Relaxed structures from a DFT study of Ca in place of Ga at the 180° domain wall on (21-30) in wurtzite GaN

They can include metastable forms and reference structures, such as a clean host or a free molecule. Learned potentials proposed many of the starting structures, and made any amorphous part.

The defect with the wall at one place (CaGa107N108, charge -1), relaxed in r2SCAN+rVV10:
216
Lattice="10.3488 0 0 0 8.4054 0 -0.0001 2.9988 28.1843" pbc="T T T"
N 2.783 0.244 0.392
N 7.956 0.244 0.391
Ga 4.758 0.261 0.4
Ga 9.932 0.261 0.399
N 0.195 2.03 0.739
Ga 2.17 2.013 0.745
N 5.368 2.031 0.742
Ga 7.344 2.012 0.745
N 2.777 5.658 1.438
N 7.95 5.658 1.437
Ga 9.93 5.663 1.447
Ga 4.756 5.662 1.453
Ga 2.147 7.443 1.747
Ga 7.321 7.443 1.747
N 0.209 7.451 1.753
N 5.383 7.452 1.758
Ga 4.732 2.65 2.449
Ga 9.906 2.65 2.444
N 2.791 2.652 2.451
N 7.965 2.652 2.45
N 0.205 4.442 2.786
Ga 2.147 4.448 2.79
N 5.378 4.442 2.797
Ga 7.32 4.448 2.79
N 2.785 8.052 3.481
Ga 4.731 8.055 3.495
N 7.959 8.052 3.481
Ga 9.905 8.055 3.489
N 0.198 1.446 3.822
Ga 2.146 1.444 3.837
N 5.372 1.447 3.831
Ga 7.32 1.444 3.837
N 2.785 5.049 4.519
Ga 4.731 5.048 4.532
N 7.958 5.048 4.519
Ga 9.905 5.05 4.517
N 0.197 6.848 4.857
Ga 2.147 6.85 4.87
N 5.372 6.849 4.867
Ga 7.321 6.849 4.871
N 2.785 2.046 5.56
Ga 4.732 2.045 5.57
N 7.958 2.046 5.559
Ga 9.908 2.044 5.558
N 0.199 3.844 5.873
Ga 2.146 3.847 5.907
N 5.371 3.845 5.903
Ga 7.317 3.846 5.907
Ga 4.732 7.449 6.609
N 7.958 7.449 6.596
Ga 9.908 7.45 6.599
N 2.785 7.45 6.596
N 0.199 0.842 6.929
N 5.371 0.844 6.947
Ga 2.146 0.845 6.954
Ga 7.321 0.844 6.954
N 2.788 4.447 7.627
Ga 4.733 4.446 7.644
N 7.955 4.448 7.627
Ga 9.903 4.449 7.603
N 0.198 6.237 7.959
Ga 2.147 6.245 7.988
N 5.371 6.246 7.982
Ga 7.318 6.246 7.99
N 2.783 1.446 8.679
Ga 4.732 1.445 8.691
N 7.963 1.443 8.675
Ga 9.916 1.443 8.674
N 0.196 3.256 8.949
N 5.378 3.245 9.015
Ga 7.325 3.246 9.027
Ga 2.139 3.251 9.024
N 2.787 6.845 9.709
Ga 4.735 6.846 9.727
N 7.958 6.841 9.712
Ga 9.907 6.825 9.704
N 0.197 8.607 10.013
Ga 2.141 8.643 10.071
N 5.377 8.645 10.06
Ga 7.325 8.645 10.069
Ga 9.918 3.843 10.704
N 2.804 3.867 10.73
N 7.957 3.844 10.75
Ga 4.736 3.856 10.754
N 0.193 5.65 11.102
Ga 2.144 5.649 11.112
Ga 7.332 5.644 11.118
N 5.384 5.652 11.107
Ga 9.916 9.251 11.747
N 2.803 9.225 11.794
Ga 4.736 9.238 11.807
N 7.954 9.25 11.793
N 0.294 2.572 11.866
Ga 2.168 2.633 12.098
N 5.325 2.644 12.132
Ga 7.28 2.645 12.146
N 7.958 6.243 12.849
N 2.799 6.261 12.825
Ga 4.734 6.263 12.84
Ga 9.918 6.3 12.854
Ga 2.131 8.05 13.191
Ga 7.331 8.046 13.191
N 0.185 8.111 13.182
N 5.384 8.055 13.2
N 2.74 3.245 13.885
Ga 4.716 3.245 13.897
N 7.74 3.24 13.883
Ca 9.972 3.234 13.878
Ga 7.28 5.037 14.241
N 5.33 5.063 14.238
Ga 2.165 5.09 14.253
N 0.291 5.303 14.283
N 2.798 8.613 14.934
Ga 4.725 8.639 14.946
N 7.961 8.636 14.936
Ga 9.913 8.615 14.985
Ga 7.291 2.018 15.236
Ga 2.175 2.002 15.284
N 5.297 2.027 15.279
N 0.265 1.866 15.461
N 7.944 5.642 15.959
N 2.8 5.672 15.984
Ga 4.757 5.69 15.96
Ga 9.934 5.682 15.976
Ga 2.139 7.428 16.306
Ga 7.35 7.421 16.298
N 5.379 7.454 16.317
N 0.17 7.43 16.384
N 7.391 2.623 17.098
N 2.283 2.661 17.135
Ga 5.415 2.655 17.105
Ga 0.294 2.622 17.167
Ga 8.02 4.39 17.436
Ga 2.866 4.427 17.458
N 4.844 4.439 17.455
N 9.995 4.404 17.462
N 7.424 8.048 18.15
Ga 0.261 8.073 18.182
N 2.244 8.065 18.159
Ga 5.444 8.059 18.153
Ga 2.882 9.844 18.468
N 4.819 9.845 18.487
Ga 8.045 9.838 18.452
N 9.978 9.847 18.543
Ga 0.285 5.046 19.15
N 7.411 5.044 19.164
N 2.23 5.059 19.175
Ga 5.471 5.05 19.152
N 4.819 6.842 19.515
Ga 8.053 6.841 19.494
N 9.994 6.836 19.532
Ga 2.873 6.853 19.498
N 7.409 10.45 20.207
Ga 0.29 10.456 20.236
N 2.238 10.454 20.219
Ga 5.466 10.455 20.205
Ga 2.875 3.849 20.543
N 4.824 3.849 20.549
Ga 8.053 3.842 20.54
N 10 3.852 20.561
Ga 0.29 7.445 21.248
N 2.238 7.45 21.248
Ga 5.465 7.448 21.237
N 7.412 7.444 21.241
Ga 2.875 9.25 21.586
N 4.825 9.247 21.592
Ga 8.049 9.246 21.578
N 9.997 9.242 21.611
Ga 0.289 4.449 22.28
N 2.237 4.45 22.284
Ga 5.463 4.446 22.272
N 7.411 4.447 22.279
Ga 2.876 6.249 22.621
N 4.825 6.246 22.627
Ga 8.05 6.246 22.618
N 9.997 6.245 22.636
Ga 0.287 9.848 23.329
Ga 5.462 9.849 23.317
N 7.411 9.849 23.321
N 2.237 9.851 23.327
Ga 2.877 3.246 23.654
N 4.824 3.246 23.663
Ga 8.052 3.244 23.652
N 9.998 3.245 23.667
Ga 5.463 6.849 24.35
Ga 0.288 6.849 24.355
N 2.236 6.846 24.359
N 7.41 6.845 24.356
Ga 2.878 8.643 24.696
N 4.824 8.646 24.705
Ga 8.051 8.643 24.693
N 9.997 8.644 24.712
Ga 0.287 3.846 25.396
Ga 5.462 3.845 25.394
N 2.23 3.852 25.39
N 7.404 3.851 25.387
Ga 2.877 5.643 25.74
N 4.818 5.641 25.735
Ga 8.05 5.642 25.738
N 9.991 5.64 25.738
N 2.225 9.248 26.431
N 7.399 9.247 26.428
Ga 0.287 9.256 26.442
Ga 5.461 9.256 26.439
Ga 2.853 11.037 26.735
N 4.832 11.041 26.747
Ga 8.026 11.036 26.733
N 10.006 11.041 26.747
Ga 0.264 6.28 27.442
N 2.24 6.262 27.446
Ga 5.438 6.28 27.442
N 7.413 6.261 27.444
Ga 2.851 8.032 27.787
N 4.826 8.049 27.795
Ga 8.023 8.031 27.785
N 9.998 8.048 27.793

The defect with the wall at one place (CaGa107N108, charge -1), relaxed in r2SCAN+rVV10:
216
Lattice="10.3488 0 0 0 8.4054 0 -0.0001 2.9988 28.1843" pbc="T T T"
N 2.781 0.245 0.391
N 7.955 0.245 0.391
Ga 4.756 0.261 0.4
Ga 9.93 0.262 0.399
N 0.193 2.031 0.739
Ga 2.169 2.013 0.744
N 5.366 2.031 0.741
Ga 7.342 2.013 0.744
N 2.776 5.659 1.438
N 7.949 5.659 1.437
Ga 9.929 5.664 1.448
Ga 4.755 5.663 1.452
Ga 2.146 7.444 1.747
Ga 7.32 7.444 1.748
N 0.208 7.452 1.754
N 5.382 7.452 1.757
N 2.79 2.653 2.45
Ga 4.731 2.65 2.448
N 7.964 2.653 2.45
Ga 9.906 2.651 2.444
N 0.205 4.442 2.787
Ga 2.147 4.449 2.79
N 5.378 4.442 2.796
Ga 7.32 4.449 2.791
N 2.785 8.053 3.481
Ga 4.731 8.056 3.495
N 7.959 8.053 3.481
Ga 9.906 8.056 3.49
N 0.199 1.447 3.822
Ga 2.146 1.445 3.837
N 5.373 1.448 3.83
Ga 7.321 1.445 3.837
N 2.786 5.05 4.519
Ga 4.732 5.049 4.533
N 7.959 5.049 4.519
Ga 9.906 5.051 4.518
N 0.199 6.849 4.858
N 5.373 6.849 4.867
Ga 2.148 6.85 4.871
Ga 7.323 6.85 4.872
N 2.787 2.047 5.559
Ga 4.735 2.046 5.569
N 7.96 2.047 5.559
Ga 9.91 2.045 5.559
N 0.201 3.845 5.875
Ga 2.148 3.848 5.908
N 5.373 3.846 5.903
Ga 7.32 3.848 5.909
N 2.787 7.451 6.596
Ga 4.735 7.45 6.609
N 7.961 7.45 6.597
Ga 9.911 7.451 6.6
N 0.202 0.844 6.929
N 5.375 0.845 6.946
Ga 2.149 0.846 6.954
Ga 7.324 0.846 6.955
N 2.792 4.448 7.628
Ga 4.737 4.446 7.645
N 7.958 4.449 7.628
Ga 9.907 4.449 7.605
N 0.202 6.238 7.961
Ga 2.151 6.246 7.989
N 5.375 6.247 7.983
Ga 7.322 6.247 7.992
N 2.788 1.448 8.678
Ga 4.737 1.446 8.69
N 7.968 1.446 8.675
Ga 9.92 1.445 8.675
N 5.382 3.246 9.017
Ga 7.33 3.248 9.03
N 0.2 3.258 8.952
Ga 2.144 3.252 9.026
N 2.793 6.846 9.71
Ga 4.74 6.846 9.728
N 7.963 6.843 9.713
Ga 9.912 6.827 9.706
N 0.202 8.608 10.013
Ga 2.146 8.644 10.07
N 5.382 8.646 10.058
Ga 7.33 8.647 10.069
Ga 9.923 3.845 10.708
N 2.81 3.868 10.733
N 7.962 3.846 10.754
Ga 4.742 3.858 10.755
Ga 7.338 5.647 11.12
N 0.198 5.653 11.106
Ga 2.15 5.651 11.113
N 5.389 5.653 11.109
Ga 9.922 9.252 11.745
N 2.811 9.226 11.791
Ga 4.743 9.238 11.803
N 7.962 9.253 11.791
N 0.3 2.573 11.871
Ga 2.176 2.633 12.103
N 5.333 2.643 12.131
Ga 7.29 2.647 12.154
N 2.805 6.263 12.828
Ga 4.741 6.261 12.846
N 7.965 6.249 12.852
Ga 9.927 6.297 12.862
N 0.194 8.116 13.183
Ga 2.14 8.055 13.19
N 5.394 8.056 13.195
Ga 7.341 8.056 13.193
N 2.744 3.236 13.891
Ga 4.728 3.244 13.89
N 7.747 3.236 13.892
Ca 9.988 3.215 13.89
Ga 7.286 5.037 14.232
Ga 2.168 5.087 14.245
N 5.329 5.064 14.247
N 0.288 5.296 14.292
N 2.806 8.617 14.931
Ga 4.736 8.629 14.938
N 7.972 8.648 14.937
Ga 9.928 8.612 14.986
Ga 2.175 2.006 15.33
N 5.336 2.024 15.296
Ga 7.287 2.036 15.286
N 0.307 1.859 15.521
N 2.81 5.649 16.009
N 7.966 5.633 15.976
Ga 4.734 5.655 15.998
Ga 9.914 5.656 16.004
Ga 2.141 7.428 16.293
N 5.375 7.437 16.304
Ga 7.351 7.426 16.283
N 0.17 7.417 16.373
N 7.95 2.639 17.009
N 2.813 2.674 17.027
Ga 4.766 2.678 17.005
Ga 9.946 2.633 17.056
Ga 2.162 4.428 17.34
Ga 7.357 4.419 17.334
N 0.185 4.426 17.371
N 5.386 4.446 17.353
N 7.408 8.036 18.141
N 2.235 8.058 18.148
Ga 5.435 8.058 18.135
Ga 0.255 8.079 18.166
Ga 2.852 9.822 18.492
N 4.832 9.827 18.5
Ga 8.003 9.809 18.5
N 9.964 9.822 18.572
N 7.42 5.049 19.189
Ga 0.258 5.057 19.196
N 2.236 5.058 19.193
Ga 5.441 5.056 19.186
Ga 2.867 6.843 19.486
N 4.808 6.845 19.508
Ga 8.048 6.835 19.489
N 9.984 6.844 19.527
Ga 0.282 10.453 20.228
N 2.226 10.457 20.215
Ga 5.454 10.451 20.198
N 7.391 10.454 20.22
Ga 2.868 3.85 20.533
N 4.811 3.841 20.549
Ga 8.045 3.843 20.536
N 9.986 3.843 20.566
N 7.404 7.448 21.238
Ga 0.283 7.451 21.245
N 2.231 7.451 21.24
Ga 5.458 7.451 21.232
Ga 2.869 9.247 21.584
N 4.816 9.248 21.592
Ga 8.044 9.245 21.586
N 9.991 9.245 21.615
Ga 0.284 4.448 22.284
N 2.231 4.447 22.281
Ga 5.458 4.445 22.273
N 7.404 4.445 22.28
Ga 2.869 6.248 22.614
N 4.818 6.245 22.621
Ga 8.042 6.246 22.614
N 9.991 6.246 22.631
Ga 0.281 9.848 23.33
Ga 5.455 9.848 23.316
N 7.404 9.85 23.324
N 2.231 9.851 23.324
Ga 2.872 3.247 23.653
N 4.818 3.245 23.662
Ga 8.045 3.245 23.653
N 9.992 3.246 23.669
Ga 5.457 6.848 24.346
Ga 0.283 6.849 24.352
N 2.231 6.846 24.354
N 7.405 6.845 24.354
Ga 2.873 8.643 24.694
N 4.819 8.645 24.704
Ga 8.046 8.642 24.694
N 9.992 8.644 24.713
Ga 0.283 3.846 25.397
Ga 5.457 3.845 25.393
N 2.225 3.852 25.389
N 7.399 3.852 25.389
Ga 2.872 5.644 25.737
N 4.813 5.641 25.733
Ga 8.046 5.643 25.737
N 9.987 5.641 25.736
N 2.222 9.248 26.43
N 7.395 9.247 26.429
Ga 0.283 9.256 26.442
Ga 5.457 9.255 26.438
Ga 2.849 11.037 26.734
N 4.828 11.041 26.746
Ga 8.023 11.036 26.734
N 10.002 11.041 26.748
Ga 0.261 6.281 27.441
N 2.237 6.263 27.444
Ga 5.434 6.28 27.44
N 7.41 6.262 27.443
Ga 2.848 8.033 27.786
N 4.823 8.049 27.794
Ga 8.021 8.032 27.786
N 9.996 8.048 27.793
